Relaxed surfaces of InS7Sc6Se2 (C2/m)

Miller indices refer to the conventional cell with roughly a = 6.5 Å, b = 11.3 Å, c = 10.6 Å, beta = 90.1°. A slab's termination, or an adsorbate's site, needn't be the most stable one. Unless it was free, the lattice is the bulk crystal's, which may come from another functional.

A (101) slab (4 In, 28 S, 24 Sc and 8 Se atoms), relaxed in r2SCAN with the first 32 atoms held:
64
Lattice="11.1859 0 0 0 12.1715 0 0 0 24.1957" pbc="T T F"
S 3.741 11.751 10.26
S 7.445 11.751 10.26
Se 0 11.586 10.362
Sc 5.593 1.239 10.544
Sc 1.883 1.235 10.574
Sc 9.303 1.235 10.574
S 0 3.189 10.693
S 3.738 3.189 10.693
S 7.448 3.189 10.693
In 5.593 9.275 10.693
Sc 1.883 5.143 10.811
Sc 5.593 5.139 10.842
Sc 9.303 5.143 10.811
Se 0 6.963 11.024
S 3.741 6.798 11.125
S 7.445 6.798 11.125
S 1.852 1.174 13.07
S 9.334 1.174 13.07
Se 5.593 1.009 13.172
Sc 0 2.834 13.354
Sc 3.71 2.829 13.384
Sc 7.476 2.829 13.384
S 1.855 4.783 13.503
S 5.593 4.783 13.503
S 9.331 4.783 13.503
In 0 10.869 13.503
Sc 3.71 6.738 13.621
Sc 7.476 6.738 13.621
Sc 0 6.733 13.652
Se 5.593 8.558 13.834
S 1.852 8.393 13.936
S 9.334 8.393 13.936
S 1.796 10.447 7.036
S 9.389 10.447 7.036
Se 5.593 10.109 7.382
In 0 8.292 7.506
S 5.593 1.618 7.83
Sc 3.721 11.758 7.805
Sc 7.465 11.758 7.805
Sc 0 11.898 7.763
S 1.864 1.662 7.869
S 9.322 1.662 7.869
Se 5.593 5.263 8.146
Sc 0 3.49 8.234
Sc 3.713 3.47 8.215
Sc 7.472 3.47 8.215
S 1.86 5.127 8.251
S 9.326 5.127 8.251
S 3.733 2.845 15.944
S 7.453 2.845 15.944
Se 0 2.71 16.05
Sc 1.88 4.502 15.981
Sc 5.593 4.483 15.962
Sc 9.306 4.502 15.981
S 3.729 6.31 16.327
S 7.457 6.31 16.327
S 0 6.355 16.366
Sc 5.593 8.246 16.433
Sc 1.872 8.386 16.39
Sc 9.314 8.386 16.39
In 5.593 11.852 16.69
Se 0 10.035 16.813
S 3.797 9.697 17.16
S 7.389 9.697 17.16
